Relaxed surfaces of YPt5 (P6/mmm)

Miller indices refer to the conventional cell with roughly a = 5.3 Å, c = 4.4 Å. A slab's termination, or an adsorbate's site, needn't be the most stable one. Unless it was free, the lattice is the bulk crystal's, which may come from another functional.

A (10-10) slab (30 Pt and 6 Y atoms), relaxed in r2SCAN with the first 12 atoms held:
36
Lattice="6.9173 0 0 1.2296 6.8071 0 0 0 27.5588" pbc="T T F"
Pt 2.037 1.702 12.247
Pt 6.11 5.105 12.247
Pt 4.477 0.851 13.013
Pt 6.514 2.553 13.013
Pt 1.633 4.254 13.013
Pt 3.67 5.956 13.013
Pt 0 0 13.779
Pt 4.073 3.404 13.779
Y 2.037 1.702 15.312
Pt 5.495 1.702 15.312
Pt 2.651 5.105 15.312
Y 6.11 5.105 15.312
Pt 4.674 2.684 8.183
Pt 1.834 6.084 8.191
Pt 2.629 0.993 8.418
Pt 6.702 4.397 8.418
Pt 5.09 0.139 8.536
Pt 7.105 1.823 8.536
Pt 2.244 3.54 8.558
Pt 4.264 5.229 8.558
Pt 3.476 0.006 10.686
Pt 7.523 3.388 10.686
Y 4.18 3.276 10.853
Y 1.328 6.689 10.851
Pt 6.898 0.023 16.784
Pt 4.092 3.382 16.783
Pt 1.595 4.224 17.526
Pt 3.707 5.989 17.526
Pt 4.488 0.861 17.789
Pt 6.501 2.543 17.789
Pt 2.036 1.702 18.511
Pt 6.11 5.106 18.511
Y 3.874 3.642 19.56
Y 1.429 6.569 19.562
Pt 0.949 3.683 20.025
Pt 4.353 6.528 20.025

A (11-20) slab (50 Pt and 10 Y atoms), relaxed in r2SCAN:
60
Lattice="8.8706 0 0 0 9.1941 0 0 0 28.5705" pbc="T T F"
Pt 6.653 1.39 7.978
Pt 6.653 7.804 7.978
Pt 6.653 4.597 8.902
Pt 0.009 3.172 9.084
Pt 4.426 3.172 9.084
Pt 0.009 6.022 9.084
Pt 4.426 6.022 9.084
Y 4.532 0 9.254
Y 8.774 0 9.254
Pt 2.218 4.597 9.259
Pt 2.218 2.133 10.11
Pt 2.218 7.061 10.11
Pt 6.653 2.377 10.391
Pt 6.653 6.817 10.391
Pt 6.653 0 11.645
Y 4.543 4.597 11.611
Y 8.763 4.597 11.611
Pt 2.218 0 11.659
Pt 0.009 1.561 11.676
Pt 4.426 1.561 11.676
Pt 0.009 7.633 11.676
Pt 4.426 7.633 11.676
Pt 2.218 2.331 12.902
Pt 2.218 6.863 12.902
Pt 6.653 2.283 13.025
Pt 6.653 6.911 13.025
Y 0 0 14.285
Y 4.435 0 14.285
Pt 0 3.074 14.285
Pt 4.435 3.074 14.285
Pt 2.218 4.597 14.267
Pt 6.653 4.597 14.303
Pt 0 6.12 14.285
Pt 4.435 6.12 14.285
Pt 2.218 2.283 15.546
Pt 2.218 6.911 15.546
Pt 6.653 2.331 15.669
Pt 6.653 6.863 15.669
Pt 2.218 0 16.926
Pt 6.653 0 16.912
Pt 4.445 1.561 16.895
Pt 8.861 1.561 16.895
Pt 4.445 7.633 16.895
Pt 8.861 7.633 16.895
Y 0.108 4.597 16.96
Y 4.327 4.597 16.96
Pt 2.218 2.377 18.179
Pt 2.218 6.817 18.179
Pt 6.653 2.133 18.46
Pt 6.653 7.061 18.46
Y 0.096 0 19.316
Y 4.339 0 19.316
Pt 6.653 4.597 19.311
Pt 4.445 3.172 19.487
Pt 8.861 3.172 19.487
Pt 4.445 6.022 19.487
Pt 8.861 6.022 19.487
Pt 2.218 4.597 19.669
Pt 2.218 1.39 20.592
Pt 2.218 7.804 20.592

A (11-21) slab (50 Pt and 10 Y atoms), relaxed in r2SCAN:
60
Lattice="6.9173 0 0 -1.6143 13.7401 0 0 0 26.6874" pbc="T T F"
Pt 6.434 0.365 8.139
Pt 2.018 0.313 8.826
Pt 0.545 2.592 8.785
Pt 5.14 11.582 8.828
Pt 2.766 12.803 8.805
Pt 6.217 5.059 8.887
Pt 3.957 6.405 8.896
Pt 1.164 7.154 8.932
Pt -0.572 9.103 8.886
Y 4.409 2.279 9.125
Y 3.39 9.221 9.179
Pt 1.884 4.703 9.594
Pt 0.721 11.452 9.799
Pt 2.138 2.352 10.996
Pt 4.127 4.56 11.011
Pt -0.225 3.627 11.077
Pt 2.619 6.793 11.141
Y 6.056 6.902 11.133
Pt 1.172 9.141 11.112
Pt 5.647 10.252 11.121
Pt 3.181 11.4 11.102
Y -1.503 13.624 11.05
Pt 1.766 13.654 11.079
Pt 4.629 2.135 12.058
Pt 3.583 9.007 12.334
Pt 2.553 1.024 13.319
Pt 0.094 2.102 13.255
Y 2.037 4.341 13.344
Pt 5.495 4.341 13.344
Y 1.23 11.211 13.344
Pt 4.688 11.211 13.344
Pt 3.312 13.505 13.277
Pt 3.98 6.579 13.432
Pt 1.521 7.658 13.368
Pt -0.853 8.917 13.411
Pt -1.124 13.415 14.354
Pt -0.556 6.546 14.629
Pt 1.454 1.889 15.546
Y 4.935 1.779 15.554
Pt 4.298 5.055 15.61
Pt 0.693 8.768 15.608
Y 3.962 8.798 15.637
Pt -0.722 11.022 15.585
Pt 3.729 12.169 15.566
Pt 1.287 13.281 15.576
Pt -0.054 4.121 15.676
Pt 1.935 6.329 15.692
Pt 1.738 10.969 16.888
Pt 2.189 3.979 17.093
Y -0.931 13.201 17.509
Y -0.336 6.403 17.563
Pt 2.91 1.527 17.756
Pt 0.116 2.277 17.791
Pt 4.774 3.622 17.801
Pt 3.031 13.319 17.802
Pt 3.528 6.089 17.902
Pt 2.056 8.369 17.862
Pt -0.307 9.619 17.882
Pt 4.237 10.84 17.859
Pt 4.557 8.317 18.548

A (21-31) slab (70 Pt and 14 Y atoms), relaxed in r2SCAN:
84
Lattice="10.208 0 0 4.4267 13.1073 0 0 0 26.6247" pbc="T T F"
Pt 10.06 1.202 8.171
Pt 11.08 5.049 8.23
Pt 13.464 11.761 8.271
Pt 7.414 0.68 8.504
Pt 9.614 7.155 8.49
Pt 3.089 3.719 8.632
Pt 5.351 10.26 8.649
Y 8.387 3.395 8.857
Y 10.544 9.952 8.905
Pt 5.403 2.506 9.05
Pt 7.653 9.015 9.026
Pt 2.793 1.172 9.396
Pt 5.056 5.112 9.444
Pt 7.361 11.614 9.404
Pt 5.042 7.815 9.553
Pt 9.556 13.048 9.816
Pt 11.146 3.007 9.948
Pt 7.33 6.479 9.89
Pt 13.359 9.64 9.881
Y 2.34 6.434 10.195
Y 4.717 12.806 10.389
Pt 9.657 5.331 10.63
Pt 11.859 11.879 10.605
Pt 9.283 7.984 10.94
Pt 7.048 1.429 10.954
Pt 6.887 4.138 11.19
Pt 9.131 10.735 11.227
Y 4.079 2.905 11.609
Y 6.444 9.328 11.732
Pt 11.449 9.413 11.71
Pt 9.227 2.9 11.759
Pt 5.41 6.321 11.777
Pt 7.591 12.9 11.758
Pt 3.6 8.25 12.237
Pt 1.351 1.681 12.3
Pt 11.433 4.324 12.331
Pt 13.593 10.876 12.376
Pt 8.795 0.442 12.775
Pt 11.008 6.976 12.777
Pt 7.174 2.525 13.312
Y 8.317 5.685 13.344
Pt 3.194 5.804 13.251
Pt 9.388 9.079 13.312
Y 10.458 12.473 13.28
Pt 5.373 12.354 13.373
Pt 5.554 4.609 13.849
Pt 7.767 11.182 13.848
Pt 5.182 7.282 14.249
Pt 2.915 0.727 14.293
Pt 2.79 3.37 14.325
Pt 4.967 9.908 14.388
Pt 13.365 11.837 14.848
Pt 5.122 2.151 14.866
Pt 11.184 5.258 14.867
Pt 7.327 8.745 14.915
Y 12.331 8.83 14.892
Y 10.27 2.146 15.016
Pt 7.461 0.913 15.434
Pt 9.644 7.423 15.398
Pt 7.301 3.622 15.67
Pt 9.492 10.174 15.685
Pt 6.916 6.279 16.02
Pt 9.119 12.827 15.995
Y 3.85 5.352 16.236
Y 6.227 11.724 16.43
Pt 3.202 2.044 16.677
Pt 5.416 8.519 16.743
Pt 11.445 11.679 16.735
Pt 9.219 5.11 16.809
Pt 3.525 10.343 17.072
Pt 1.347 3.879 17.228
Pt 11.414 6.544 17.221
Pt 13.719 13.046 17.181
Pt 8.946 2.545 17.575
Pt 11.122 9.144 17.598
Y 8.231 8.206 17.72
Y 5.962 1.656 17.768
Pt 1.051 1.332 17.992
Pt 3.216 7.898 17.975
Pt 6.935 4.371 18.121
Pt 9.161 11.003 18.135
Pt 3.269 0.002 18.394
Pt 5.311 6.397 18.353
Pt 4.289 3.849 18.454

A (20-21) slab (60 Pt and 12 Y atoms), relaxed in r2SCAN:
72
Lattice="10.3375 0 0 -2.7257 10.2606 0 0 0 27.5446" pbc="T T F"
Y 0.259 0.072 8.251
Pt 3.682 3.69 8.513
Pt 2.315 8.89 8.518
Pt 1.29 2.716 8.626
Pt 5.559 5.658 8.638
Pt -0.243 8.546 8.619
Pt 4.953 8.175 8.664
Pt 6.943 0.492 8.81
Pt 6.237 2.973 8.802
Pt 8.807 2.35 9.119
Pt 7.484 7.476 9.056
Y 3.981 1.058 9.829
Y 2.778 6.224 9.981
Pt 7.703 4.816 10.077
Pt -0.763 6.653 10.547
Pt 6.198 9.88 10.457
Pt -0.094 4.107 10.559
Pt 0.459 1.542 10.836
Pt 5.039 4.272 10.782
Pt 3.689 9.035 10.788
Pt -1.561 9.148 10.823
Pt 2.421 3.422 11.056
Pt 1.046 8.497 11.095
Y 7.575 2.075 11.712
Y 6.39 7.13 11.737
Pt 2.432 0.636 12.399
Pt 1.033 5.777 12.45
Pt 8.801 5.099 12.578
Pt 4.379 2.534 12.666
Pt 2.332 10.244 12.696
Pt 7.449 10.197 12.844
Pt 3.593 5.058 12.873
Pt 2.901 7.656 12.903
Pt 6.233 4.424 13.125
Pt 4.882 9.511 13.119
Y 1.043 3.022 13.73
Y -0.245 8.175 13.815
Pt 6.253 1.686 14.426
Pt 4.902 6.773 14.419
Pt 8.234 3.54 14.641
Pt 3.686 0.999 14.701
Pt 7.542 6.139 14.672
Pt 8.803 0.953 14.849
Pt 6.756 8.663 14.878
Pt 2.334 6.098 14.967
Pt 1.091 0.3 15.146
Pt -0.236 5.419 15.094
Y 4.745 4.066 15.807
Y 3.56 9.121 15.833
Pt -0.249 2.7 16.45
Pt -1.624 7.775 16.489
Pt 2.358 2.049 16.722
Pt 0.339 9.654 16.708
Pt 7.446 2.161 16.756
Pt 6.096 6.924 16.762
Pt 1.561 4.544 16.997
Pt 0.891 7.09 16.986
Pt 4.937 1.316 17.088
Pt 3.432 6.381 17.467
Y 8.357 4.972 17.564
Y 7.154 10.139 17.715
Pt 2.328 8.846 18.426
Pt 3.651 3.721 18.489
Pt 6.918 0.444 18.735
Pt 4.898 8.223 18.743
Pt 1.041 2.65 18.925
Pt 6.182 3.022 18.881
Pt 5.576 5.538 18.907
Pt -0.493 8.481 18.918
Pt 8.821 2.307 19.026
Pt 7.453 7.506 19.031
Y 3.264 0.864 19.294

A (30-31) slab (80 Pt and 16 Y atoms), relaxed in r2SCAN:
96
Lattice="10.6164 0 0 2.6541 14.0776 0 0 0 26.8868" pbc="T T F"
Pt 7.93 0.27 7.33
Pt 3.988 6.848 8.46
Pt 6.57 6.834 8.496
Pt 9.292 6.838 8.474
Pt 11.881 6.83 8.462
Pt 2.677 4.549 8.556
Pt 7.939 4.543 8.574
Y 10.387 0.019 8.773
Y 5.367 0.216 8.844
Pt 5.28 9.127 8.853
Pt 10.584 9.117 8.866
Pt 2.953 2.066 8.975
Pt 7.83 2.057 9.126
Pt 2.627 9.007 9.369
Pt 7.92 9.007 9.379
Pt 3.965 11.294 9.65
Pt 6.578 11.296 9.726
Pt 9.27 11.254 9.725
Pt 11.891 11.264 9.723
Pt 5.259 13.571 9.761
Y 5.285 4.458 10.014
Y 10.618 4.541 10.048
Pt 10.554 13.508 10.063
Pt 2.63 6.316 10.618
Pt 7.955 6.286 10.635
Pt 1.247 1.438 11
Pt 3.902 1.311 11.31
Pt 2.661 3.677 11.297
Pt 7.941 3.668 11.275
Pt 2.649 13.051 11.301
Pt 9.246 1.353 11.357
Y 5.297 8.286 11.395
Y 10.607 8.315 11.419
Pt 7.952 13.037 11.351
Pt 6.594 1.345 11.46
Pt 2.69 10.427 11.851
Pt 7.942 10.417 11.875
Y 5.32 12.515 12.628
Pt 2.661 7.911 12.669
Pt 7.936 7.89 12.669
Pt 5.228 3.18 12.831
Pt 10.654 3.205 12.75
Pt 1.327 5.546 12.787
Pt 3.974 5.546 12.776
Pt 6.629 5.499 12.805
Pt 9.282 5.528 12.801
Y 10.616 12.442 12.756
Pt 0.225 0.63 13.362
Pt 5.083 0.56 13.525
Y 7.963 2.826 14.131
Pt 3.988 9.722 14.111
Pt 6.635 9.722 14.099
Pt 9.297 9.74 14.086
Pt 11.95 9.769 14.082
Pt 2.734 12.088 14.055
Pt 7.925 12.062 14.136
Pt 5.302 7.357 14.218
Pt 10.643 7.378 14.218
Y 2.642 2.752 14.259
Pt 5.272 4.84 15.036
Pt 10.636 4.851 15.012
Pt 11.985 13.922 15.427
Pt 10.626 2.231 15.536
Y 2.665 6.982 15.492
Y 7.972 6.952 15.468
Pt 9.333 13.914 15.53
Pt 5.313 2.217 15.586
Pt 5.301 11.591 15.59
Pt 10.638 11.599 15.612
Pt 4.06 13.957 15.576
Pt 6.715 13.829 15.886
Pt 5.333 8.952 16.268
Pt 10.624 8.981 16.252
Pt 8.025 1.759 16.823
Y 7.961 10.726 16.839
Y 2.678 10.81 16.873
Pt 2.704 1.697 17.126
Pt 1.384 3.972 17.161
Pt 3.997 3.973 17.236
Pt 6.688 4.003 17.163
Pt 9.308 4.014 17.162
Pt 5.335 6.26 17.518
Pt 10.659 6.261 17.508
Pt 10.748 13.211 17.761
Pt 5.009 13.201 17.912
Y 10.558 0.974 18.043
Pt 2.683 6.141 18.034
Pt 7.995 6.15 18.021
Y 5.538 1.171 18.114
Pt 5.285 10.718 18.331
Pt 10.639 10.724 18.313
Pt 3.974 8.42 18.427
Pt 6.698 8.438 18.425
Pt 9.287 8.429 18.413
Pt 12.009 8.433 18.391
Pt 7.994 0.92 19.557

A (21-30) slab (60 Pt and 12 Y atoms), relaxed in r2SCAN with the first 28 atoms held:
72
Lattice="8.8706 0 0 0 14.0442 0 0 0 25.7251" pbc="T T F"
Pt 2.218 3.009 11.125
Pt 6.653 3.009 11.125
Y 0 10.032 11.125
Y 4.435 10.032 11.125
Pt 0 7.022 11.704
Pt 4.435 7.022 11.704
Pt 2.218 5.517 11.994
Pt 6.653 5.517 11.994
Pt 2.218 12.539 11.994
Pt 6.653 12.539 11.994
Pt 0 4.013 12.283
Pt 4.435 4.013 12.283
Y 0 1.003 12.863
Y 4.435 1.003 12.863
Pt 2.218 8.025 12.863
Pt 6.653 8.025 12.863
Pt 0 12.038 13.442
Pt 4.435 12.038 13.442
Pt 2.218 3.511 13.731
Pt 6.653 3.511 13.731
Pt 2.218 10.533 13.731
Pt 6.653 10.533 13.731
Pt 0 9.028 14.021
Pt 4.435 9.028 14.021
Y 0 6.019 14.6
Y 4.435 6.019 14.6
Pt 2.218 13.041 14.6
Pt 6.653 13.041 14.6
Pt 2.246 6.311 8.11
Y 0.015 13.809 8.189
Pt 8.868 10.842 8.389
Pt 2.226 9.463 8.52
Pt 6.584 2.964 8.582
Pt 2.03 3.718 8.586
Pt 4.44 10.913 8.584
Pt 6.646 9.515 8.729
Pt 4.44 8.072 8.853
Pt 8.863 8.075 8.874
Pt 2.164 11.99 9.338
Pt 6.711 12.047 9.344
Y 4.457 5.011 9.525
Y 8.656 5.093 9.501
Pt 0.037 2.114 9.751
Pt 4.413 1.939 9.983
Pt 6.699 0.559 10.143
Pt 6.64 7.363 10.138
Pt 2.18 0.542 10.161
Pt 2.219 7.553 10.328
Pt 4.43 13.089 10.385
Pt 0 13.06 10.716
Pt 4.435 2.991 15.009
Pt 8.865 2.962 15.34
Pt 6.654 8.497 15.397
Pt 2.264 1.447 15.582
Pt 6.615 1.465 15.565
Pt 2.205 8.688 15.587
Pt 8.848 0.067 15.743
Pt 4.472 13.936 15.975
Y 0.022 11.04 16.2
Y 4.221 10.958 16.224
Pt 2.276 4.004 16.382
Pt 6.599 4.06 16.387
Pt 0.004 7.978 16.872
Pt 4.428 7.975 16.851
Pt 2.211 6.536 16.996
Pt 0.004 5.138 17.141
Pt 6.465 12.332 17.139
Pt 2.149 13.087 17.143
Pt 6.661 6.587 17.205
Pt 4.432 5.209 17.336
Y 4.45 2.242 17.537
Pt 6.681 9.739 17.615
